Relaxed point defects in TiSr2O4 (I4/mmm)

Each is one defect in a periodic cell, named by the atoms that it adds and removes. Nearby atoms may have rearranged, and its site needn't be the most stable one. Unless it was free, the lattice is the bulk crystal's, which may come from another functional.

O in place of one Ti atom (O37Sr18Ti8, charge -4), loosely relaxed in r2SCAN:
63
Lattice="-5.8328 -5.8328 -6.2928 -5.8328 5.8328 -6.2928 5.8328 -5.8328 -6.2928" pbc="T T T"
O -3.918 -7.746 -14.515
O -7.733 -3.922 -14.515
O -3.905 -3.893 -14.542
Sr -1.953 -5.872 -14.373
Sr -2.073 -2.06 -14.361
Sr -5.86 -1.959 -14.379
O 0.005 -9.619 -12.564
Ti 0.005 -7.821 -12.553
O -1.952 -3.947 -12.594
Ti -0.017 -3.86 -12.575
O -0.019 -2.063 -12.56
O -7.765 -1.957 -12.553
O -3.935 -1.955 -12.572
O -9.616 0.006 -12.562
Ti -7.816 0.003 -12.565
Ti -3.86 -0.02 -12.564
O -2.064 -0.021 -12.554
O -1.957 -7.747 -12.545
O -3.881 -5.828 -12.509
O 0.001 -5.839 -12.515
O -5.826 -3.883 -12.502
Ti -3.885 -3.884 -12.491
O -5.839 0.002 -12.517
Sr -1.786 -1.793 -10.768
Sr -1.921 -5.842 -10.719
Sr -5.854 -1.919 -10.712
O -3.768 -3.781 -10.59
O -0.004 -7.769 -10.527
O -0.001 -3.906 -10.528
O -7.769 -0.006 -10.527
O -3.913 0.003 -10.529
O -0.004 -0.01 -10.229
O -5.321 -5.316 -8.708
O -1.873 -5.835 -8.278
O 1.859 -5.848 -8.281
O -5.843 -1.88 -8.278
O -1.947 -1.949 -8.253
O -5.845 1.87 -8.283
Sr 4.114 -4.136 -8.059
Sr 0.021 -3.894 -8.086
Sr -3.779 -3.77 -8.065
Sr -3.893 0.013 -8.08
Sr -4.139 4.124 -8.063
Sr -0.006 -0.002 -7.963
O -1.918 -3.888 -6.281
O 1.934 -3.886 -6.267
Ti 1.985 -2 -6.252
O -3.889 -1.905 -6.287
O -3.883 1.918 -6.274
Ti -1.995 1.985 -6.254
Ti -1.963 -1.965 -6.215
O -0.015 -1.969 -6.241
O -1.971 -0.014 -6.23
Sr -0.027 -0.028 -4.614
Sr -4.07 -4.067 -4.476
Sr 4.065 -4.077 -4.463
Sr -4.073 4.055 -4.465
Sr 0.01 -3.924 -4.425
Sr -3.921 0.012 -4.43
O -2.046 -2.056 -4.304
O 1.908 -1.943 -4.273
O -1.951 1.927 -4.272
O -0.52 -0.505 -2.389

O in place of one Ti atom (O37Sr18Ti8, charge -6), loosely relaxed in r2SCAN:
63
Lattice="-5.8328 -5.8328 -6.2928 -5.8328 5.8328 -6.2928 5.8328 -5.8328 -6.2928" pbc="T T T"
O -5.827 -5.826 -16.501
O -3.918 -3.951 -14.52
Sr -5.831 -2.034 -14.396
Sr -2 -1.965 -14.355
Sr -2.023 -5.844 -14.333
O -3.966 -1.92 -12.712
Ti -0.028 -7.832 -12.575
O -7.758 -1.958 -12.588
Ti -3.904 -0.007 -12.592
O -1.976 -7.751 -12.538
O -0.001 -5.843 -12.521
O -5.859 -3.902 -12.494
O -1.989 -3.945 -12.488
Ti -0.05 -3.86 -12.52
O -0.069 -2.06 -12.508
O -2.11 0.001 -12.483
O -3.885 -5.832 -12.405
Ti -3.907 -3.841 -12.447
O -5.83 0.02 -12.312
Sr -9.888 -1.739 -10.772
Sr -5.824 -5.801 -10.734
Sr -5.912 -1.881 -10.707
Sr -1.835 -1.745 -10.738
Sr -1.934 -5.892 -10.614
O -7.845 -3.816 -10.567
O -3.916 -3.393 -10.634
O -0.006 -7.835 -10.535
O 0.017 -3.918 -10.517
O -7.874 -0.014 -10.49
O -3.887 0.013 -10.479
O -3.864 -5.729 -9.433
O 1.815 -5.836 -8.296
O -5.881 -1.874 -8.278
O -5.937 1.882 -8.255
O -1.457 -5.85 -8.184
O -1.951 -1.933 -8.23
O 1.863 -1.868 -8.224
O -1.906 1.854 -8.215
Sr -3.965 -3.895 -8.121
Sr 0.016 -3.831 -8.096
Sr -3.914 0.016 -8.063
Sr 3.974 -4.102 -8.049
Sr 0.001 -0.003 -7.919
O -3.759 -5.823 -6.371
Ti -1.94 -5.837 -6.368
O 1.891 -3.904 -6.42
O -1.93 -3.888 -6.322
O -5.844 -3.803 -6.326
O -3.916 -1.898 -6.284
O -3.914 1.919 -6.278
Ti -1.992 -1.974 -6.199
Ti 1.95 -2.005 -6.182
O -0.037 -1.934 -6.173
O -2.007 -0.015 -6.179
Ti -2.01 1.982 -6.249
Sr -4.051 -4.095 -4.498
Sr 4.011 -4.072 -4.453
Sr -0.047 -3.941 -4.405
Sr -3.94 -0.007 -4.429
O 1.943 -2.357 -4.331
O -2.112 -2.123 -4.288
O -0.652 -0.203 -2.311
Sr 1.521 -1.678 -1.825

O in place of one Ti atom (O37Sr18Ti8, charge -1, atomic moments summing to 0.9 μB), loosely relaxed in r2SCAN:
63
Lattice="-5.8328 -5.8328 -6.2928 -5.8328 5.8328 -6.2928 5.8328 -5.8328 -6.2928" pbc="T T T"
O -3.893 -7.75 -14.553
O -7.779 -3.857 -14.589
O -3.883 -3.901 -14.573
Sr -2.02 -9.55 -14.426
Sr -1.946 -5.831 -14.385
Sr -2.017 -2.09 -14.427
Sr -5.855 -1.989 -14.407
Sr -5.81 -5.842 -14.304
O 0.006 -9.596 -12.573
Ti 0.003 -7.801 -12.554
O -5.825 -3.886 -12.581
O -7.758 -1.957 -12.584
O -3.833 -1.947 -12.569
Ti -7.855 -0.012 -12.597
Ti -3.881 -7.781 -12.516
O -1.97 -7.725 -12.535
O -3.926 -5.838 -12.545
O -1.965 -3.951 -12.548
Ti -3.875 -3.901 -12.514
Ti 0.006 -3.905 -12.538
O -5.759 -0.004 -12.505
O 0.035 -2.118 -12.389
Sr -1.825 -9.797 -10.793
Sr -5.867 -1.969 -10.762
Sr -1.843 -1.893 -10.774
Sr -1.902 -5.845 -10.725
O -3.622 -0.005 -10.665
O 0.021 -7.753 -10.559
O -7.79 -3.855 -10.614
O -3.932 -3.907 -10.566
O -7.777 -0.008 -10.583
O 0.02 -4.015 -10.523
O -0.016 0.003 -10.338
O -6.167 -5.46 -8.518
O -1.814 -5.843 -8.275
O 1.944 -5.85 -8.266
O -1.936 -1.966 -8.276
O -5.848 -1.88 -8.319
O -5.852 1.957 -8.295
Sr -3.993 -3.904 -8.052
Sr -0.022 -3.879 -8.107
Sr -3.866 -0.015 -8.126
Sr -3.933 3.845 -8.03
O 4.123 -5.795 -6.533
O -3.806 -5.855 -6.377
Ti 1.885 -5.844 -6.33
O -1.936 -3.89 -6.28
O 2.006 -3.899 -6.273
Ti -1.964 -1.973 -6.293
O 0.007 -1.972 -6.287
O -3.863 -1.914 -6.291
O -5.818 -0.01 -6.285
O -1.907 -0.007 -6.297
O -3.864 1.88 -6.315
Ti -1.962 1.948 -6.28
Sr -0.044 -0.02 -4.556
Sr -4 -4.006 -4.521
Sr -0.034 -3.874 -4.463
Sr -3.889 -0.012 -4.46
Sr -3.964 3.965 -4.49
O -1.905 -1.95 -4.295
O 1.872 -1.917 -4.253
O -0.493 -0.276 -0.951

O in place of one Ti atom (O37Sr18Ti8, charge -5, atomic moments summing to 0.9 μB), loosely relaxed in r2SCAN:
63
Lattice="-5.8328 -5.8328 -6.2928 -5.8328 5.8328 -6.2928 5.8328 -5.8328 -6.2928" pbc="T T T"
O -3.935 -7.708 -14.532
O -3.917 -3.945 -14.536
Sr -5.847 -1.98 -14.38
Sr -2.003 -5.835 -14.347
Sr -1.913 -1.911 -14.338
Sr -5.827 -5.831 -14.231
O -3.941 -1.928 -12.702
O -0.035 -9.617 -12.571
O -1.981 -7.723 -12.57
O -1.981 -3.962 -12.556
O -2.081 -0.007 -12.558
Ti -0.054 -7.813 -12.517
O -0.005 -5.843 -12.524
O -5.853 -3.886 -12.498
Ti -0.061 -3.87 -12.507
Ti -3.902 -3.842 -12.475
O -0.049 -2.068 -12.538
O -7.784 -1.96 -12.547
O -3.926 -5.834 -12.391
O -5.827 0.002 -12.399
Sr -9.915 -1.746 -10.76
Sr -5.863 -1.897 -10.72
Sr -1.836 -1.754 -10.749
Sr -2.049 -5.855 -10.617
O -3.815 -3.474 -10.632
O -0.049 -7.794 -10.526
O -0.036 -3.911 -10.52
O -7.824 -0.009 -10.508
O -3.875 0.003 -10.513
O -0.013 0 -10.212
O -4.132 -5.794 -9.374
O 1.844 -5.84 -8.315
O -5.852 -1.896 -8.281
O -5.868 1.889 -8.274
O -1.616 -5.839 -8.2
O -1.971 -1.964 -8.222
O -1.941 1.93 -8.216
Sr -4.033 -3.914 -8.055
Sr -0.008 -3.869 -8.089
Sr -3.949 0.001 -8.07
Sr -4.13 3.989 -8.052
Sr 3.972 -4.003 -8.041
O 1.904 -3.908 -6.415
O -3.778 -5.835 -6.325
Ti -1.972 -5.836 -6.304
Ti 1.951 -5.841 -6.314
O -1.951 -3.885 -6.256
O -2.019 -0.01 -6.271
Ti -2.015 1.978 -6.255
Ti -2.008 -1.979 -6.241
O -0.028 -1.959 -6.214
Ti 1.937 -2.004 -6.198
O -3.918 -1.917 -6.229
O -3.913 1.911 -6.241
Sr -4.079 -4.096 -4.473
Sr 3.997 -4.082 -4.456
Sr -0.14 -0.015 -4.523
Sr -0.018 -3.943 -4.422
Sr -3.947 0.002 -4.438
O 2.004 -2.335 -4.337
O -2.003 -1.966 -4.27
O -1.982 1.929 -4.265
O -0.353 -0.093 -2.221

O in place of one Ti atom (O37Sr18Ti8, charge +1, atomic moments summing to 0.8 μB), loosely relaxed in r2SCAN:
63
Lattice="-5.8328 -5.8328 -6.2928 -5.8328 5.8328 -6.2928 5.8328 -5.8328 -6.2928" pbc="T T T"
O -5.817 -5.823 -16.645
O -3.882 -7.776 -14.567
O -7.778 -3.883 -14.569
O -3.917 -3.923 -14.574
Sr -2.113 -2.107 -14.483
Sr -1.972 -9.663 -14.411
Sr -1.973 -5.873 -14.431
Sr -9.653 -1.979 -14.415
Sr -5.868 -1.98 -14.428
O -0.076 -1.688 -12.661
Ti 0.002 -7.848 -12.579
O -1.955 -7.694 -12.573
O -3.913 -5.831 -12.562
O -5.841 -3.905 -12.566
O -1.952 -3.858 -12.582
O -7.714 -1.951 -12.575
O -3.905 -1.951 -12.585
O -1.729 -0.081 -12.636
Ti -7.835 -0.011 -12.586
Ti -3.906 -3.921 -12.549
Sr -1.881 -9.766 -10.782
Sr -9.751 -1.886 -10.783
Sr -1.96 -5.857 -10.74
O -0.006 -3.695 -10.663
Sr -5.863 -1.969 -10.744
Sr -1.966 -1.967 -10.744
O -3.69 -0.002 -10.666
O 0.01 -7.731 -10.592
O -3.929 -3.928 -10.562
O -7.733 0.015 -10.595
O -1.849 -5.831 -8.295
O 2.013 -5.837 -8.266
O -5.832 -1.863 -8.295
O -1.948 -1.945 -8.277
O -5.848 2.008 -8.267
Sr -0.025 -3.85 -8.153
Sr -3.847 -0.032 -8.152
Sr -3.903 -3.907 -8.059
Sr -0.003 -0.01 -8.007
Ti 1.843 -5.858 -6.327
O -3.794 -5.85 -6.343
O 0.054 -5.797 -6.263
O -1.929 -3.876 -6.299
O 2.029 -3.905 -6.299
O -5.856 -3.795 -6.327
Ti -1.962 -1.976 -6.289
Ti 1.966 -1.969 -6.272
O -3.881 -1.909 -6.301
O 0.006 -1.936 -6.286
O -1.97 0.015 -6.286
O -5.805 0.055 -6.267
Ti -5.845 1.829 -6.325
Ti -1.955 1.947 -6.276
O -3.917 2.069 -6.297
Sr -3.965 -3.976 -4.528
Sr -0.017 -3.867 -4.458
Sr -3.863 -0.023 -4.458
Sr -0.033 -0.038 -4.511
O -1.938 -1.938 -4.309
O 1.921 -1.93 -4.289
O -1.932 1.919 -4.287
O -0.233 -0.238 -1.951
O -0.325 -0.349 -0.464

Sr in place of one O atom (O35Sr19Ti9, charge +2), loosely relaxed in r2SCAN:
63
Lattice="-5.8328 -5.8328 -6.2928 -5.8328 5.8328 -6.2928 5.8328 -5.8328 -6.2928" pbc="T T T"
O -5.842 -5.531 -17.037
O -3.858 -3.889 -14.582
Sr -5.815 -5.801 -14.449
Sr -1.996 -5.796 -14.402
Sr -9.647 -1.957 -14.384
Sr -5.814 -1.977 -14.45
Sr -1.997 -1.983 -14.403
Sr -0.659 -9.723 -12.593
O -1.965 -7.75 -12.587
Ti -3.908 -7.746 -12.585
O -3.894 -5.841 -12.586
Ti -7.758 -3.889 -12.587
O -5.82 -3.889 -12.586
Ti -3.88 -3.89 -12.586
O -1.951 -3.89 -12.587
O -7.754 -1.94 -12.587
O -3.894 -1.938 -12.586
Ti -7.725 -0.024 -12.586
O -5.822 -0.029 -12.585
Ti -3.909 -0.033 -12.585
O -1.966 -0.027 -12.588
Sr -1.997 -5.792 -10.769
Sr -9.645 -1.955 -10.789
Sr -1.997 -1.987 -10.769
O -0.01 -8.08 -10.744
Sr -5.817 -5.801 -10.723
Sr -5.818 -1.978 -10.722
O -3.86 -3.889 -10.59
O 0.025 -3.889 -10.593
O -7.761 -0.021 -10.577
O -3.931 -0.023 -10.557
Sr -2.429 1.943 -10.476
Sr 3.398 -3.891 -8.404
O -1.928 -5.856 -8.303
O 1.897 -5.854 -8.323
O -1.928 -1.922 -8.303
O 1.898 -1.925 -8.322
O -5.811 1.944 -8.285
O -1.972 1.943 -8.253
Sr -3.702 -3.889 -8.183
O -5.836 -5.535 -8.138
Sr -0.059 -3.889 -8.126
O -5.837 -2.244 -8.137
Sr -3.814 0.011 -8.091
O -3.847 -5.82 -6.293
O -1.903 -3.889 -6.292
O 1.92 -3.89 -6.293
O -3.847 -1.959 -6.293
Ti -1.892 -1.922 -6.293
O 0.011 -1.916 -6.293
Ti -5.726 -1.669 -6.293
O -1.922 -0.006 -6.294
O -5.819 0.074 -6.291
Ti -5.81 1.944 -6.293
O -3.857 1.944 -6.292
O -5.821 3.814 -6.292
Ti -5.726 5.557 -6.294
Sr -0.053 -3.889 -4.46
Sr -3.813 0.009 -4.496
Sr -3.71 -3.889 -4.406
O -1.927 -1.924 -4.284
O 1.901 -1.923 -4.264
O -1.972 1.943 -4.334

Sr in place of one O atom (O35Sr19Ti9, charge +4), relaxed in r2SCAN:
63
Lattice="-5.8328 -5.8328 -6.2928 -5.8328 5.8328 -6.2928 5.8328 -5.8328 -6.2928" pbc="T T T"
O -7.693 -3.772 -14.716
O -3.892 -7.742 -14.626
O -3.891 -3.922 -14.626
Sr -1.952 -9.633 -14.483
Sr -1.952 -5.832 -14.45
Sr -1.952 -2.032 -14.484
Sr -9.669 -1.968 -14.433
Sr -5.8 -1.958 -14.425
Sr -5.484 -5.833 -14.229
O -1.935 -7.706 -12.658
O -1.935 -3.959 -12.658
Ti -3.881 -7.779 -12.596
O -3.864 -5.833 -12.575
O -0.024 -5.833 -12.57
Ti -7.75 -3.909 -12.648
O -5.808 -3.901 -12.633
Ti -3.882 -3.887 -12.596
O -7.757 -1.958 -12.614
O -3.809 -1.949 -12.572
Ti -3.831 0 -12.558
O -0.011 -9.748 -12.496
O -0.01 -1.918 -12.497
O -9.826 0 -12.401
O -1.788 0 -11.96
Sr -1.953 -9.243 -10.873
Sr -1.952 -2.422 -10.873
Sr -5.826 -5.833 -10.774
Sr -1.937 -5.833 -10.761
Sr -9.578 -2.056 -10.819
Sr -5.818 -1.941 -10.778
O -3.887 -7.729 -10.632
O 0.039 -7.73 -10.623
O -3.886 -3.938 -10.632
O 0.037 -3.936 -10.623
O -7.722 -0.001 -10.644
O -4.092 0 -10.498
Sr -2.014 -0.004 -9.522
O -1.859 -2.063 -8.423
O -2.068 -5.832 -8.251
O -5.844 -1.993 -8.276
O -5.843 1.994 -8.276
O 2.234 -5.833 -8.159
Sr -3.838 -3.866 -8.14
Sr 0.034 -3.875 -8.132
Sr -4.311 0 -8.019
O -1.91 0 -6.596
O 0.059 -5.833 -6.385
O -3.869 -1.92 -6.374
Ti -1.917 -1.925 -6.356
O -3.869 1.919 -6.374
Ti -1.897 -5.833 -6.307
O -1.924 -3.875 -6.321
O 2.024 -3.885 -6.279
Ti -5.807 -1.948 -6.301
O 0.025 -1.932 -6.34
Ti -5.807 1.947 -6.301
Sr 0.014 -3.893 -4.485
Sr -3.745 -3.777 -4.526
Sr -3.855 0.001 -4.453
O -1.945 -1.859 -4.408
O -1.944 1.859 -4.407
O -0.127 0 -1.989
Ti -0.012 0 -0.191

Sr in place of one O atom (O35Sr19Ti9, charge +3, atomic moments summing to 0.9 μB), relaxed in r2SCAN:
63
Lattice="-5.8328 -5.8328 -6.2928 -5.8328 5.8328 -6.2928 5.8328 -5.8328 -6.2928" pbc="T T T"
O -5.888 -5.479 -17.075
O -3.854 -3.889 -14.578
Sr -5.81 -5.806 -14.453
Sr -5.81 -1.972 -14.453
Sr -2 -5.773 -14.415
Sr -2 -2.007 -14.416
Sr -9.626 -1.936 -14.375
Sr -0.944 -9.722 -12.59
Ti -3.883 -7.733 -12.586
O -1.954 -7.62 -12.588
O -3.933 -5.834 -12.586
Ti -7.74 -3.889 -12.587
O -5.816 -3.889 -12.587
Ti -3.889 -3.89 -12.586
O -1.932 -3.89 -12.585
O -7.737 -1.926 -12.587
O -3.933 -1.944 -12.586
O -1.954 -0.158 -12.589
Ti -7.704 -0.006 -12.586
Ti -3.883 -0.046 -12.585
O -0.056 -8.132 -10.781
Sr -2 -5.773 -10.757
Sr -2 -2.005 -10.757
Sr -9.626 -1.936 -10.799
Sr -5.81 -5.806 -10.718
O -7.772 -3.889 -10.659
Sr -5.81 -1.973 -10.718
O -3.854 -3.889 -10.594
O 0.038 -3.889 -10.602
O -7.765 -0.026 -10.587
O -3.934 -0.026 -10.558
Sr -2.467 1.943 -10.374
Sr 3.351 -3.891 -8.511
O -1.932 -5.858 -8.292
O 1.893 -5.861 -8.323
O -1.933 -1.92 -8.292
O 1.894 -1.918 -8.323
O -5.794 1.943 -8.276
Sr -3.747 -3.889 -8.168
O -1.942 1.943 -8.221
O -5.886 -5.48 -8.099
Sr -0.058 -3.889 -8.136
O -5.886 -2.296 -8.098
Sr -3.793 -0.01 -8.082
O -3.872 -5.775 -6.293
O 0.027 -5.784 -6.292
O -1.916 -3.889 -6.293
O 2.132 -3.889 -6.294
O -3.873 -2.005 -6.292
O 0.027 -1.994 -6.293
Ti -1.871 -1.94 -6.293
Ti -5.72 -1.673 -6.292
O -1.905 -0.02 -6.293
O -5.738 0.062 -6.291
Ti -5.794 1.943 -6.293
O -3.842 1.944 -6.293
O -5.739 3.825 -6.293
Ti -5.72 5.56 -6.293
Sr -0.057 -3.889 -4.45
Sr -3.793 -0.009 -4.506
Sr -3.748 -3.889 -4.418
O -1.932 -1.92 -4.294
O 1.897 -1.92 -4.266

Sr in place of one Ti atom (O36Sr19Ti8, charge -2), loosely relaxed in r2SCAN:
63
Lattice="-5.8328 -5.8328 -6.2928 -5.8328 5.8328 -6.2928 5.8328 -5.8328 -6.2928" pbc="T T T"
Sr -5.809 -5.82 -18.842
O -5.704 -5.867 -16.544
O -3.851 -3.85 -14.562
Sr -1.948 -5.809 -14.425
Sr -5.833 -1.881 -14.411
Sr -1.945 -1.895 -14.429
Ti -3.864 -7.771 -12.612
O -1.956 -7.733 -12.574
O -3.885 -5.85 -12.597
Ti -7.779 -3.861 -12.572
O -5.833 -3.941 -12.564
O -1.958 -3.922 -12.577
Ti -3.886 -3.848 -12.592
O -7.704 -1.983 -12.586
O -3.983 -1.98 -12.563
O 0.002 -9.49 -12.538
O -0.01 -5.824 -12.54
O -2.159 -0.168 -12.549
O -5.838 -0.027 -12.546
Ti -3.931 0.037 -12.537
Sr -1.928 -5.828 -10.756
Sr -1.916 -9.68 -10.737
Sr -5.837 -1.957 -10.75
Sr -1.939 -1.969 -10.738
O -3.846 -3.872 -10.587
O 0.02 -3.853 -10.586
O -7.829 -0.006 -10.598
O -3.953 0.007 -10.553
O 0.016 -7.719 -10.546
O -1.746 -5.791 -8.359
O 1.888 -5.812 -8.298
O -1.978 -1.986 -8.279
O 1.987 -1.999 -8.272
O -5.843 -1.859 -8.305
O -5.842 1.798 -8.338
O -1.959 1.954 -8.291
Sr -3.855 3.81 -8.152
Sr -3.899 -3.913 -8.145
Sr 0.002 -3.916 -8.134
Sr 3.901 -3.932 -8.149
Sr -3.89 0.011 -8.127
Sr -0.004 -0.001 -8.004
O -3.652 -5.968 -6.58
O -5.799 3.673 -6.458
Ti -1.908 -5.804 -6.27
O -1.959 -3.892 -6.278
O 1.959 -3.892 -6.271
O 0.001 -1.987 -6.299
Ti -5.831 -1.877 -6.322
O -3.877 -1.887 -6.301
Ti -1.963 -1.943 -6.3
O -1.932 -0.023 -6.28
Ti -5.834 1.908 -6.301
O -3.866 1.87 -6.313
Sr 0.011 -0.019 -4.566
Sr 0.002 -3.869 -4.462
Sr -3.898 0.007 -4.455
Sr -3.921 -3.842 -4.418
Sr -3.902 3.893 -4.448
O -1.977 -1.997 -4.306
O 1.964 -1.979 -4.3
O -2.008 1.993 -4.312
O -0.167 0.143 -2.319

Sr in place of one Ti atom (O36Sr19Ti8, charge -1, atomic moments summing to 0.9 μB), loosely relaxed in r2SCAN:
63
Lattice="-5.8328 -5.8328 -6.2928 -5.8328 5.8328 -6.2928 5.8328 -5.8328 -6.2928" pbc="T T T"
O -3.89 -3.859 -14.534
Sr -1.987 -5.821 -14.439
Sr -5.8 -1.969 -14.375
Sr -1.912 -1.897 -14.408
Sr -5.835 -5.825 -14.319
O -1.949 -7.79 -12.561
Ti -0.025 -7.72 -12.581
O -3.866 -5.842 -12.59
Ti -3.867 -3.868 -12.566
O -1.96 -3.917 -12.558
O -7.825 -1.946 -12.594
O -3.902 -1.948 -12.551
Ti -7.756 0 -12.566
O -0.069 -5.84 -12.546
Ti -0.018 -3.957 -12.538
O -5.837 -3.864 -12.541
Ti -3.861 0.001 -12.529
O -2.052 0.015 -12.513
O -5.897 -0.005 -12.432
Sr -1.976 -5.851 -10.77
Sr -5.774 -5.838 -10.794
Sr -5.81 -1.974 -10.752
Sr -1.823 -9.797 -10.749
Sr -1.832 -1.856 -10.744
O -8.207 0.003 -10.715
O -3.892 -3.87 -10.587
O 0.013 -3.916 -10.557
O -7.848 -3.782 -10.589
O 0.01 -7.7 -10.534
O -3.94 -0.015 -10.545
O 0.019 -0.086 -10.321
O -1.564 -5.821 -8.371
O -5.862 -1.854 -8.307
O -1.948 -1.937 -8.265
O -5.859 1.78 -8.335
O -1.951 1.923 -8.268
O 1.831 -5.83 -8.233
Sr -3.869 -3.599 -8.192
O 1.958 -1.995 -8.245
Sr -3.882 3.573 -8.196
Sr 0.036 -3.863 -8.085
Sr 3.891 -3.944 -8.115
Sr -3.89 0.005 -8.115
O -3.455 -5.845 -7.418
Sr -5.524 -5.838 -6.397
O -5.771 3.657 -6.376
O -1.996 -3.886 -6.299
O 0 -1.965 -6.262
Ti 1.955 -1.967 -6.283
Ti -1.955 -1.927 -6.252
O -3.866 -1.789 -6.295
O -3.88 1.804 -6.288
O 1.909 -3.89 -6.243
O -5.69 -3.668 -6.234
O -1.872 0.004 -6.201
Ti -1.951 1.937 -6.226
Sr 0.011 -3.857 -4.46
Sr -3.928 -3.758 -4.371
Sr -3.904 -0.007 -4.409
Sr -3.948 3.793 -4.368
O -2.011 -2.044 -4.302
O 1.959 -1.967 -4.296
O -0.481 0.021 -2.319

Ti in place of one O atom (O35Sr18Ti10, charge +4), relaxed in r2SCAN:
63
Lattice="-5.8328 -5.8328 -6.2928 -5.8328 5.8328 -6.2928 5.8328 -5.8328 -6.2928" pbc="T T T"
O -3.887 -3.884 -14.59
Sr -1.927 -5.834 -14.473
Sr -1.927 -9.633 -14.427
Sr -1.926 -2.032 -14.426
Sr -5.78 -1.936 -14.4
Sr -5.693 -5.832 -14.273
O -1.925 -7.657 -12.68
O -1.924 -4.01 -12.681
O -5.854 -3.867 -12.664
O -7.766 -1.985 -12.705
Ti -3.895 -7.753 -12.648
O -3.916 -5.833 -12.607
Ti -3.895 -3.912 -12.648
O -3.811 -1.951 -12.578
O -0.03 -9.725 -12.545
O -0.029 -1.942 -12.546
O -9.77 -0.001 -12.493
Ti -7.754 -3.899 -12.377
O -1.897 -0.001 -12.018
Sr -1.914 -9.223 -10.922
Sr -1.914 -2.443 -10.923
Sr -1.937 -5.834 -10.782
Sr -9.704 -1.956 -10.773
Sr -5.756 -1.896 -10.76
Sr -5.718 -5.833 -10.721
O -7.721 0.001 -10.672
O -3.895 -7.718 -10.626
O 0.05 -7.715 -10.614
O 0.047 -3.951 -10.615
O -3.894 -3.947 -10.625
O -7.754 -3.807 -10.568
O -3.9 0 -10.467
Ti -2.038 -0.001 -9.838
O -1.936 -1.439 -8.711
O -1.935 1.436 -8.712
O -1.964 -5.833 -8.279
O -5.791 -1.974 -8.281
O 1.946 -1.949 -8.297
O -5.79 1.973 -8.282
O 2.18 -5.833 -8.196
Sr -3.914 -3.896 -8.111
Sr 0.054 -3.897 -8.108
Sr -3.913 3.896 -8.112
Sr -4.062 0.001 -7.971
O -1.933 -3.847 -6.412
O -3.831 -1.956 -6.353
O -0.021 -1.966 -6.371
O -3.83 1.956 -6.353
Ti -1.946 -5.833 -6.331
O 0.079 -5.833 -6.317
Ti 2.002 -5.833 -6.315
O 2.023 -3.882 -6.285
Ti -5.789 -1.92 -6.338
O -5.787 -0.001 -6.295
Ti -5.788 1.92 -6.339
O -1.92 0 -6.166
Ti -1.921 -1.933 -6.086
Sr -3.873 -3.878 -4.481
Sr 0.078 -3.936 -4.468
Sr -3.952 0.001 -4.409
O -1.922 -2.026 -4.276
O -0.132 0 -1.928
Ti -0.047 0 -0.054

Ti in place of one O atom (O35Sr18Ti10, charge +6), loosely relaxed in r2SCAN:
63
Lattice="-5.8328 -5.8328 -6.2928 -5.8328 5.8328 -6.2928 5.8328 -5.8328 -6.2928" pbc="T T T"
O -3.92 -3.879 -14.616
Sr -1.928 -9.592 -14.453
Sr -1.937 -5.833 -14.495
Sr -1.928 -2.075 -14.452
Sr -5.779 -1.978 -14.424
Sr -5.737 -5.833 -14.273
Ti -3.888 -7.744 -12.65
O -1.932 -7.645 -12.7
O -1.932 -4.021 -12.699
O -5.852 -3.85 -12.691
Ti -3.888 -3.922 -12.651
O -7.765 -1.981 -12.722
O -3.942 -5.833 -12.633
O -3.736 -1.906 -12.55
O -0.038 -9.744 -12.543
O -0.038 -1.922 -12.543
O -9.804 0 -12.46
Ti -7.744 -3.903 -12.393
O -1.515 0.001 -11.458
Sr -1.889 -9.164 -10.896
Sr -1.89 -2.498 -10.894
Sr -1.941 -5.834 -10.787
Sr -9.643 -2.017 -10.798
Sr -5.773 -1.926 -10.759
O -3.91 -7.721 -10.66
Sr -5.721 -5.832 -10.726
O -3.909 -3.945 -10.66
O -7.712 -0.001 -10.72
O 0.065 -7.729 -10.618
O 0.063 -3.939 -10.618
O -7.74 -3.804 -10.586
O -4.052 0.001 -10.408
Ti -2.34 0.002 -9.813
O -1.97 -1.426 -8.74
O -1.973 1.43 -8.739
O -2.04 -5.833 -8.285
O -5.782 -1.972 -8.265
O 1.913 -1.954 -8.324
O -5.782 1.971 -8.266
O 2.253 -5.833 -8.183
Sr 0.054 -3.856 -8.13
Sr -3.888 -3.85 -8.141
Sr -3.888 3.847 -8.142
Sr -4.098 -0.001 -7.85
Ti -5.796 -5.833 -6.441
Ti -1.938 -5.833 -6.361
O 0.085 -5.833 -6.409
Ti 1.913 -5.833 -6.377
O -1.932 -3.852 -6.429
O -0.018 -1.983 -6.399
O 2.097 -3.928 -6.257
O -3.828 -1.962 -6.344
Ti -5.797 -1.925 -6.341
O -5.798 0 -6.261
Ti -5.797 1.924 -6.34
O -3.828 1.961 -6.344
O -1.905 0 -6.199
Ti -1.911 -1.931 -6.098
Sr 0.059 -3.908 -4.466
Sr -3.809 -3.816 -4.505
Sr -3.944 0 -4.397
O -1.906 -2.03 -4.292
O -0.175 0 -1.941
